Relaxed surfaces of WZr15N16O9 (P1)

Miller indices refer to the conventional cell with roughly a = 8.8 Å, b = 8.8 Å, c = 8.8 Å, alpha = 109.5°, beta = 109.5°, gamma = 109.5°. A slab's termination, or an adsorbate's site, needn't be the most stable one. Unless it was free, the lattice is the bulk crystal's, which may come from another functional.

A (111) slab (64 N, 36 O, 4 W and 60 Zr atoms), relaxed in r2SCAN with the first 68 atoms held:
164
Lattice="14.2004 0 0 7.0413 12.4135 0 0 0 26.8158" pbc="T T F"
Zr 3.766 4.274 11.329
Zr 12.138 7.326 11.331
Zr 14.251 10.376 11.342
Zr 15.856 6.937 11.36
Zr 10.325 10.173 11.427
Zr 17.675 10.168 11.547
Zr 8.439 1.173 11.555
W 7.096 4.074 11.622
Zr 14.003 4.154 11.607
Zr 1.945 0.842 11.719
Zr 5.212 1.28 11.657
Zr 12.345 1.289 11.66
Zr 10.294 4.035 11.684
Zr 5.428 6.994 11.689
Zr 6.868 9.962 11.665
O 16.097 11.539 11.888
O 14.334 1.997 12.018
O 19.3 11.565 11.955
O 10.407 1.827 12.061
O 8.5 11.323 12.104
O 16.057 4.811 12.211
O 3.348 2.359 12.288
O 10.279 8.106 12.294
N 5.377 4.959 12.517
O 7.29 7.926 12.502
N 6.915 2.5 12.586
N 8.39 5.072 12.585
N 12.506 7.219 13.418
N 14.017 10.176 13.398
N 15.593 7.357 13.489
N 8.597 0.887 13.645
N 10.666 10.461 13.631
N 17.619 10.042 13.672
N 5.136 0.689 13.799
N 10.737 4.07 13.785
N 13.772 4.199 13.766
N 5.023 7.495 13.831
N 12.375 1.133 13.878
N 6.753 10.28 13.881
N 1.75 0.743 13.962
Zr 15.79 11.234 14.082
Zr 14.267 2.089 14.291
Zr 10.823 8.401 14.278
Zr 8.712 11.064 14.309
Zr 19.195 11.453 14.28
Zr 10.34 1.886 14.376
Zr 3.49 1.881 14.496
Zr 15.496 5.299 14.504
Zr 6.883 1.676 14.614
Zr 5.201 5.415 14.609
Zr 12.268 5.406 14.606
W 14.153 8.2 14.571
Zr 17.35 8.162 14.633
Zr 6.859 8.281 14.556
Zr 12.485 11.121 14.638
Zr 9.002 4.969 14.668
O 1.912 3.252 14.837
O 5.115 3.278 14.904
O 17.464 5.954 15.01
O 7.19 6.124 14.967
O 8.516 3.036 15.053
O 10.405 6.486 15.237
O 8.913 8.938 15.16
O 17.335 12.232 15.243
N 13.972 6.626 15.535
N 12.433 9.086 15.466
N 15.447 9.199 15.534
O 14.347 12.053 15.451
N 15.788 4.979 7.544
N 14.069 1.734 7.62
N 8.594 11.578 7.711
N 3.509 1.894 7.871
N 10.661 2.128 7.862
N 6.926 2.05 8.036
N 8.837 4.924 7.987
N 5.24 5.193 7.977
N 17.769 8.086 8.028
N 6.772 8.228 7.988
N 12.296 4.849 8.089
N 12.261 11.658 8.081
Zr 1.721 2.986 8.165
Zr 7.095 6.165 8.345
Zr 8.782 2.928 8.419
Zr 5.11 3.139 8.423
Zr 17.51 5.995 8.433
W 0.253 0.157 8.619
Zr 10.79 0.272 8.647
Zr 14.118 5.636 8.646
Zr 10.616 5.986 8.563
O 12.137 7.617 8.553
Zr 8.298 9.544 8.637
Zr 6.909 0.091 8.713
Zr 12.502 2.856 8.666
Zr 10.377 12.395 8.659
Zr 19.381 9.157 8.82
Zr 12.301 9.637 8.784
O 14.447 10.262 8.849
Zr 16.17 9.034 8.876
O 9.109 7.451 8.967
O 15.521 7.153 9.166
O 10.385 10.087 9.158
O 17.622 10.585 9.222
N 6.622 10.768 9.322
O 3.136 3.989 9.436
O 9.022 0.614 9.489
N 12.422 0.79 9.617
O 14.485 3.779 9.557
N 1.437 1.018 9.706
N 6.962 6.028 10.437
N 5.451 3.088 10.503
N 8.543 3.238 10.557
N 10.6 5.928 10.679
N 17.797 6.358 10.718
N 8.526 9.237 10.702
N 6.709 0.03 10.824
N 12.175 3.374 10.924
N 13.849 6.152 10.912
N 5.094 8.932 10.928
N 12.414 9.412 10.867
N 10.753 12.324 10.902
Zr 8.729 7.126 11.035
N 15.967 9.034 10.984
N 14.103 1.922 16.363
N 19.555 11.287 16.36
N 8.487 11.432 16.407
N 3.412 1.745 16.629
N 10.676 2.165 16.567
N 15.619 5.015 16.609
N 6.766 1.984 16.724
N 12.158 4.871 16.728
N 17.788 8.127 16.741
N 6.633 8.31 16.676
N 12.074 11.587 16.802
N 5.346 5.314 16.898
N 8.783 4.877 16.958
Zr 7.203 6.258 17.079
Zr 8.76 2.738 17.19
Zr 15.831 2.986 17.164
Zr 4.955 3.174 17.153
Zr 17.302 5.988 17.223
Zr 10.807 0.082 17.261
Zr 8.403 9.393 17.346
Zr 10.576 6.143 17.38
Zr 12.606 2.765 17.461
Zr 13.905 5.83 17.534
Zr 16.035 9.075 17.524
Zr 12.247 9.51 17.48
Zr 19.354 9.648 17.454
Zr 10.047 12.21 17.455
Zr 13.948 12.345 17.47
W 6.971 12.287 17.748
O 8.873 0.56 17.857
O 8.958 7.44 17.88
O 12.222 7.376 17.982
O 14.149 10.202 18.026
N 6.513 2.06 18.149
O 3.301 4.052 18.125
O 10.302 10.046 18.066
O 17.453 10.482 18.095
O 15.634 7.178 18.189
N 12.529 0.794 18.327
O 14.114 3.881 18.373
N 1.39 0.725 18.488
N 6.919 10.51 18.453
